Relaxed structures from a DFT study of gaseous SiHClBr2; name: dibromochlorosilane

They can include metastable forms and fragments. An ion may have rearranged or come apart. Learned potentials proposed many of the starting structures.

The neutral form of SiHClBr2 (2 Br, 1 Cl, 1 H and 1 Si atoms, singlet), relaxed in ωB97X-D3(BJ):
5
pbc="F F F"
Si -0.047 -0.088 -0.092
H -0.247 -1.124 -1.111
Cl -1.838 0.733 0.393
Br 0.852 -0.984 1.69
Br 1.279 1.464 -0.88

The cation of SiHClBr2 (2 Br, 1 Cl, 1 H and 1 Si atoms, charge +1, doublet), relaxed in ωB97X-D3(BJ):
5
pbc="F F F"
Si -0.301 -0.109 -0.107
H -0.726 -1.145 -1.043
Cl -1.707 0.95 0.777
Br 1.325 -0.804 1.266
Br 1.408 1.108 -0.893

The anion of SiHClBr2 (2 Br, 1 Cl, 1 H and 1 Si atoms, charge -1, doublet), relaxed in ωB97X-D3(BJ):
5
pbc="F F F"
Si 0.249 0.025 0.067
H -0.092 -0.988 -0.966
Cl -1.631 0.862 0.549
Br 0.44 -1.599 1.885
Br 1.032 1.7 -1.534
